Relaxed structures from a DFT study of the Σ5 (310)[001] symmetric tilt grain boundary in CsCl-type RuAl

They can include metastable forms and reference structures, such as a clean host or a free molecule. Learned potentials proposed many of the starting structures, and made any amorphous part.

One form of the boundary (RuAl), relaxed in r2SCAN:
{"group": "Pmma", "cell": {"a": 25.043, "b": 2.983, "c": 9.433}, "sites": [["Al", "2e", 0.25, 0, 0.0476], ["Al", "4i", 0.0196, 0, 0.8489], ["Al", "4i", 0.0548, 0, 0.5521], ["Al", "4i", 0.0952, 0, 0.2453], ["Al", "4i", 0.1301, 0, 0.9554], ["Al", "4i", 0.1722, 0, 0.6381], ["Al", "4i", 0.1986, 0, 0.3527], ["Ru", "2f", 0.25, 0.5, 0.5344], ["Ru", "4j", 0.0195, 0.5, 0.3484], ["Ru", "4j", 0.056, 0.5, 0.05], ["Ru", "4j", 0.0961, 0.5, 0.7491], ["Ru", "4j", 0.1293, 0.5, 0.4503], ["Ru", "4j", 0.1746, 0.5, 0.1444], ["Ru", "4j", 0.2037, 0.5, 0.842]]}

One form of the boundary (RuAl), relaxed in r2SCAN:
{"group": "Pmc2_1", "cell": {"a": 2.983, "b": 9.433, "c": 25.033}, "sites": [["Al", "2a", 0, 0.0122, 0.0371], ["Al", "2a", 0, 0.085, 0.1453], ["Al", "2a", 0, 0.0934, 0.427], ["Al", "2a", 0, 0.1039, 0.7838], ["Al", "2a", 0, 0.1784, 0.3107], ["Al", "2a", 0, 0.1893, 0.6831], ["Al", "2a", 0, 0.2154, 0.8867], ["Al", "2a", 0, 0.2993, 0.5769], ["Al", "2a", 0, 0.3064, 0.0008], ["Al", "2a", 0, 0.386, 0.4599], ["Al", "2a", 0, 0.4184, 0.1055], ["Al", "2a", 0, 0.4346, 0.7399], ["Al", "2a", 0, 0.4904, 0.3502], ["Ru", "2a", 0, 0.3068, 0.1933], ["Ru", "2b", 0.5, 0.0109, 0.8527], ["Ru", "2b", 0.5, 0.0795, 0.2299], ["Ru", "2b", 0.5, 0.101, 0.6123], ["Ru", "2b", 0.5, 0.1105, 0.9623], ["Ru", "2b", 0.5, 0.1917, 0.5014], ["Ru", "2b", 0.5, 0.2104, 0.0792], ["Ru", "2b", 0.5, 0.2882, 0.3847], ["Ru", "2b", 0.5, 0.3138, 0.8068], ["Ru", "2b", 0.5, 0.3721, 0.273], ["Ru", "2b", 0.5, 0.4049, 0.659], ["Ru", "2b", 0.5, 0.4102, 0.9248], ["Ru", "2b", 0.5, 0.4882, 0.5348]]}

One form of the boundary (RuAl), relaxed in r2SCAN:
{"group": "Pmn2_1", "cell": {"a": 2.983, "b": 9.433, "c": 25.201}, "sites": [["Al", "2a", 0, 0.0766, 0.0373], ["Al", "2a", 0, 0.166, 0.1518], ["Al", "2a", 0, 0.1941, 0.7759], ["Al", "2a", 0, 0.2724, 0.8887], ["Al", "2a", 0, 0.3721, 0.0017], ["Al", "2a", 0, 0.4732, 0.1127], ["Al", "2a", 0, 0.563, 0.2227], ["Al", "2a", 0, 0.5802, 0.8503], ["Al", "2a", 0, 0.6736, 0.966], ["Al", "2a", 0, 0.7725, 0.0761], ["Al", "2a", 0, 0.8681, 0.824], ["Al", "2a", 0, 0.8782, 0.1833], ["Al", "2a", 0, 0.9776, 0.9254], ["Ru", "2a", 0, 0.0269, 0.612], ["Ru", "2a", 0, 0.1244, 0.5014], ["Ru", "2a", 0, 0.2285, 0.3919], ["Ru", "2a", 0, 0.3085, 0.2704], ["Ru", "2a", 0, 0.3274, 0.6529], ["Ru", "2a", 0, 0.427, 0.5392], ["Ru", "2a", 0, 0.5238, 0.4269], ["Ru", "2a", 0, 0.6184, 0.317], ["Ru", "2a", 0, 0.6364, 0.6882], ["Ru", "2a", 0, 0.7276, 0.577], ["Ru", "2a", 0, 0.8254, 0.4624], ["Ru", "2a", 0, 0.9249, 0.3454], ["Ru", "2a", 0, 0.9275, 0.7297]]}

One form of the boundary (56 Al and 56 Ru atoms), relaxed in r2SCAN:
112
Lattice="5.9661 0 0 0 9.4332 0 0 0 26.9347" pbc="T T T"
Ru 1.492 2.358 0.513
Ru 4.475 2.358 0.513
Al 0 7.072 0.514
Al 2.983 7.078 0.511
Al 0 4.284 1.39
Al 2.983 4.283 1.391
Ru 1.488 8.943 1.496
Ru 4.478 8.943 1.496
Al 0 1.376 2.413
Al 2.983 1.373 2.411
Ru 1.492 6.122 2.423
Ru 4.474 6.122 2.423
Ru 1.491 3.317 3.252
Ru 4.475 3.317 3.252
Al 2.983 8.023 3.35
Al 0 8.005 3.362
Al 0 5.105 4.322
Al 2.983 5.113 4.307
Ru 1.49 0.466 4.398
Ru 4.477 0.466 4.398
Al 0 2.441 4.996
Al 2.983 2.439 4.988
Ru 1.481 6.943 5.251
Ru 4.485 6.943 5.251
Al 0 8.695 6.09
Al 2.983 8.766 6.07
Ru 1.484 4.11 6.328
Ru 4.482 4.11 6.328
Al 2.983 6.173 7.042
Ru 2.983 1.52 7.205
Ru 0 6.236 7.288
Al 0 1.456 7.45
Ru 1.499 8.826 8.165
Ru 4.467 8.826 8.165
Al 0 4.049 8.422
Al 2.983 3.978 8.402
Ru 1.502 2.226 9.242
Ru 4.464 2.226 9.242
Al 0 7.156 9.505
Al 2.983 7.158 9.496
Ru 1.493 5.183 10.095
Ru 4.473 5.183 10.095
Al 0 0.396 10.185
Al 2.983 0.388 10.17
Al 0 3.306 11.143
Al 2.983 3.289 11.131
Ru 1.492 8.034 11.24
Ru 4.474 8.034 11.24
Ru 1.491 1.406 12.07
Ru 4.475 1.406 12.07
Al 0 6.089 12.082
Al 2.983 6.092 12.08
Ru 1.495 4.226 12.997
Ru 4.471 4.226 12.997
Al 0 9 13.101
Al 2.983 9.001 13.103
Al 0 2.361 13.981
Al 2.983 2.355 13.979
Ru 1.492 7.075 13.98
Ru 4.475 7.075 13.98
Al 0 5.149 14.857
Al 2.983 5.15 14.859
Ru 1.488 0.49 14.963
Ru 4.478 0.49 14.963
Ru 1.492 3.311 15.89
Ru 4.474 3.311 15.89
Al 0 8.058 15.88
Al 2.983 8.06 15.878
Ru 1.491 6.116 16.72
Ru 4.475 6.116 16.72
Al 0 1.428 16.829
Al 2.983 1.41 16.817
Al 0 4.329 17.79
Al 2.983 4.32 17.775
Ru 1.49 8.967 17.865
Ru 4.477 8.967 17.865
Al 0 6.992 18.464
Al 2.983 6.994 18.455
Ru 1.481 2.491 18.718
Ru 4.485 2.491 18.718
Al 2.983 0.667 19.537
Al 0 0.739 19.557
Ru 1.484 5.323 19.795
Ru 4.482 5.323 19.795
Al 2.983 3.26 20.509
Ru 2.983 7.913 20.672
Ru 0 3.197 20.755
Al 0 7.977 20.918
Ru 1.499 0.607 21.632
Ru 4.467 0.607 21.632
Al 0 5.384 21.89
Al 2.983 5.455 21.87
Ru 1.502 7.207 22.709
Ru 4.464 7.207 22.709
Al 0 2.277 22.972
Al 2.983 2.275 22.963
Ru 1.493 4.25 23.562
Ru 4.473 4.25 23.562
Al 2.983 9.045 23.638
Al 0 9.037 23.652
Al 0 6.127 24.61
Al 2.983 6.145 24.598
Ru 1.492 1.399 24.708
Ru 4.474 1.399 24.708
Al 0 3.344 25.549
Al 2.983 3.341 25.547
Ru 1.491 8.028 25.537
Ru 4.475 8.028 25.537
Ru 1.495 5.207 26.464
Ru 4.471 5.207 26.464
Al 0 0.433 26.568
Al 2.983 0.432 26.57

The boundary's supercell (78 Al and 78 Ru atoms), relaxed in r2SCAN:
156
Lattice="8.9491 0 0 0 9.4332 0 0 0 25.0331" pbc="T T T"
Al 0 2.89 0.022
Al 2.983 2.89 0.022
Al 5.966 2.89 0.022
Ru 1.492 7.625 0.037
Ru 4.475 7.625 0.037
Ru 7.458 7.625 0.036
Al 0 0.12 0.927
Al 2.983 0.121 0.928
Al 5.966 0.121 0.928
Ru 1.491 4.827 0.868
Ru 4.475 4.827 0.868
Ru 7.458 4.827 0.868
Al 0 6.611 1.926
Al 2.983 6.611 1.925
Al 5.966 6.611 1.926
Ru 1.491 1.989 1.986
Ru 4.475 1.99 1.99
Ru 7.458 1.988 1.984
Al 0 3.952 2.639
Al 2.982 3.952 2.639
Al 5.967 3.952 2.639
Ru 1.492 8.483 2.81
Ru 4.475 8.484 2.81
Ru 7.458 8.483 2.81
Al 0 0.803 3.637
Al 2.983 0.803 3.639
Al 5.967 0.803 3.638
Ru 1.492 5.62 3.975
Ru 4.474 5.618 3.974
Ru 7.457 5.62 3.976
Al 0 7.651 4.582
Al 2.983 7.651 4.582
Al 5.966 7.651 4.582
Ru 0.004 2.898 4.836
Ru 2.989 2.899 4.837
Ru 5.956 2.899 4.837
Ru 1.492 0.756 5.754
Ru 4.475 0.755 5.755
Ru 7.458 0.756 5.754
Al 0 5.338 6.002
Al 2.985 5.339 6.002
Al 5.964 5.338 6.002
Ru 1.493 3.513 6.836
Ru 4.474 3.512 6.84
Ru 7.457 3.514 6.833
Al 0 8.456 7.102
Al 2.983 8.455 7.103
Al 5.966 8.455 7.103
Ru 1.491 6.476 7.678
Ru 4.474 6.476 7.68
Ru 7.457 6.476 7.677
Al -0.001 1.686 7.772
Al 2.982 1.684 7.773
Al 5.967 1.685 7.773
Al -0.001 4.632 8.764
Al 2.982 4.633 8.767
Al 5.967 4.632 8.766
Ru 1.491 9.334 8.826
Ru 4.475 9.334 8.826
Ru 7.458 9.334 8.826
Ru 1.491 2.721 9.626
Ru 4.475 2.721 9.627
Ru 7.457 2.721 9.626
Al 0 7.404 9.678
Al 2.983 7.404 9.679
Al 5.966 7.404 9.679
Ru 1.491 5.563 10.634
Ru 4.475 5.563 10.634
Ru 7.458 5.563 10.634
Al 0 0.882 10.691
Al 2.983 0.882 10.691
Al 5.966 0.882 10.691
Al 0 3.639 11.513
Al 2.983 3.639 11.513
Al 5.966 3.639 11.513
Ru 1.491 8.39 11.572
Ru 4.474 8.39 11.572
Ru 7.457 8.39 11.572
Al 0 6.543 12.538
Al 2.983 6.543 12.539
Al 5.966 6.543 12.539
Ru 1.491 1.809 12.553
Ru 4.474 1.808 12.553
Ru 7.457 1.808 12.553
Ru 1.491 4.606 13.385
Ru 4.474 4.606 13.384
Ru 7.458 4.606 13.384
Al 0 9.313 13.444
Al 2.983 9.313 13.444
Al 5.966 9.312 13.445
Al 0 2.822 14.442
Al 2.983 2.822 14.442
Al 5.966 2.822 14.442
Ru 1.491 7.445 14.501
Ru 4.474 7.443 14.506
Ru 7.458 7.444 14.503
Al 0 5.481 15.156
Al 2.982 5.481 15.156
Al 5.967 5.481 15.156
Ru 1.491 0.95 15.326
Ru 4.474 0.95 15.326
Ru 7.458 0.95 15.326
Al 0 8.63 16.154
Al 2.982 8.63 16.155
Al 5.967 8.631 16.155
Ru 1.492 3.813 16.492
Ru 4.475 3.815 16.491
Ru 7.457 3.813 16.492
Al 0 1.782 17.098
Al 2.983 1.782 17.099
Al 5.966 1.782 17.099
Ru 2.993 6.535 17.353
Ru 5.96 6.535 17.354
Ru 8.945 6.535 17.353
Ru 1.491 8.677 18.27
Ru 4.475 8.678 18.272
Ru 7.458 8.678 18.271
Al 0 4.095 18.518
Al 2.985 4.095 18.519
Al 5.965 4.095 18.519
Ru 1.492 5.92 19.35
Ru 4.475 5.921 19.357
Ru 7.456 5.92 19.353
Al 0 0.978 19.618
Al 2.983 0.978 19.619
Al 5.966 0.979 19.62
Ru 1.492 2.957 20.193
Ru 4.475 2.958 20.196
Ru 7.458 2.957 20.194
Al 0.001 7.747 20.288
Al 2.982 7.749 20.289
Al 5.967 7.749 20.29
Ru 1.491 0.099 21.343
Ru 4.475 0.099 21.343
Ru 7.458 0.099 21.343
Al 0.001 4.801 21.281
Al 2.982 4.801 21.282
Al 5.967 4.801 21.283
Ru 1.492 6.712 22.143
Ru 4.475 6.712 22.143
Ru 7.458 6.712 22.143
Al 0 2.029 22.195
Al 2.983 2.029 22.195
Al 5.967 2.029 22.196
Ru 1.491 3.87 23.15
Ru 4.475 3.87 23.151
Ru 7.458 3.87 23.151
Al 0 8.552 23.207
Al 2.983 8.552 23.208
Al 5.966 8.552 23.208
Al 0 5.794 24.029
Al 2.983 5.794 24.029
Al 5.966 5.794 24.029
Ru 1.492 1.043 24.088
Ru 4.475 1.043 24.089
Ru 7.458 1.043 24.088

The cleaved cell (26 Al and 26 Ru atoms, net moment 1.6 μB), relaxed in r2SCAN:
52
Lattice="2.983 0 0 0 9.4332 0 0 0 38.0331" pbc="T T F"
Ru 0.002 2.754 6.699
Ru 1.493 0.96 7.678
Al 0.002 5.393 7.794
Ru 1.493 3.559 8.592
Al 0.002 8.409 8.634
Ru 1.493 6.487 9.427
Al 0.002 1.706 9.642
Al 0.002 4.651 10.542
Ru 1.493 9.282 10.519
Ru 1.493 2.738 11.419
Al 0.002 7.404 11.411
Al 0.002 0.847 12.4
Ru 1.493 5.559 12.405
Al 0.002 3.636 13.3
Ru 1.493 8.38 13.316
Ru 1.493 1.783 14.29
Al 0.002 6.535 14.296
Ru 1.493 4.6 15.155
Al 0.002 9.304 15.193
Al 0.002 2.809 16.186
Ru 1.493 7.438 16.252
Al 0.002 5.477 16.919
Ru 1.493 0.941 17.073
Al 0.002 8.624 17.906
Ru 1.493 3.805 18.245
Al 0.002 1.776 18.846
Ru 0.002 6.536 19.112
Ru 1.493 8.679 20.026
Al 0.002 4.094 20.27
Ru 1.493 5.921 21.107
Al 0.002 0.979 21.37
Ru 1.493 2.96 21.951
Al 0.002 7.746 22.054
Al 0.002 4.813 23.03
Ru 1.493 0.104 23.094
Ru 1.493 6.716 23.912
Al 0.002 2.025 23.951
Ru 1.493 3.873 24.894
Al 0.002 8.564 24.952
Al 0.002 5.791 25.803
Ru 1.493 1.047 25.851
Al 0.002 2.918 26.792
Ru 1.493 7.648 26.809
Al 0.002 0.105 27.74
Ru 1.493 4.82 27.659
Al 0.002 6.665 28.66
Ru 1.493 2.025 28.75
Al 0.002 3.903 29.528
Ru 1.493 8.565 29.69
Al 0.002 0.954 30.37
Ru 1.493 5.677 30.532
Al 0.002 7.452 31.334

The cleaved cell (26 Al and 26 Ru atoms, net moment 3.6 μB), relaxed in r2SCAN:
52
Lattice="2.983 0 0 0 9.4332 0 0 0 38.0331" pbc="T T F"
Ru 1.522 3.85 7.248
Al 0.03 8.183 7.29
Ru 1.522 6.314 7.994
Al 0.03 1.832 8.06
Ru 1.522 9.343 8.877
Al 0.03 4.598 9.163
Ru 1.522 2.709 9.917
Al 0.03 7.437 9.922
Al 0.03 0.832 10.851
Ru 1.522 5.589 10.931
Al 0.03 3.642 11.798
Ru 1.522 8.399 11.798
Ru 1.522 1.793 12.753
Al 0.03 6.566 12.8
Ru 1.522 4.622 13.642
Al 0.03 9.33 13.674
Al 0.03 2.822 14.66
Ru 1.522 7.465 14.736
Al 0.03 5.496 15.41
Ru 1.522 0.962 15.559
Al 0.03 8.647 16.392
Ru 1.522 3.819 16.73
Al 0.03 1.797 17.332
Ru 0.03 6.561 17.596
Ru 1.522 8.704 18.513
Al 0.03 4.123 18.751
Ru 1.522 5.949 19.594
Al 0.03 1.004 19.858
Ru 1.522 2.988 20.436
Al 0.03 7.769 20.542
Al 0.03 4.848 21.512
Ru 1.522 0.122 21.583
Al 0.03 2.062 22.425
Ru 1.522 6.744 22.408
Ru 1.522 3.914 23.366
Al 0.03 8.584 23.455
Ru 1.522 1.085 24.317
Al 0.03 5.799 24.317
Al 0.03 2.98 25.241
Ru 1.522 7.653 25.321
Al 0.03 0.138 26.186
Ru 1.522 4.848 26.218
Ru 1.522 2.05 27.114
Al 0.03 6.688 27.212
Al 0.03 3.908 28.108
Ru 1.522 8.601 28.084
Al 0.03 1.036 28.867
Ru 1.522 5.799 29.176
Ru 1.522 2.766 30.025
Al 0.03 7.734 29.951
Ru 1.522 0.308 30.785
Al 0.03 4.626 30.753
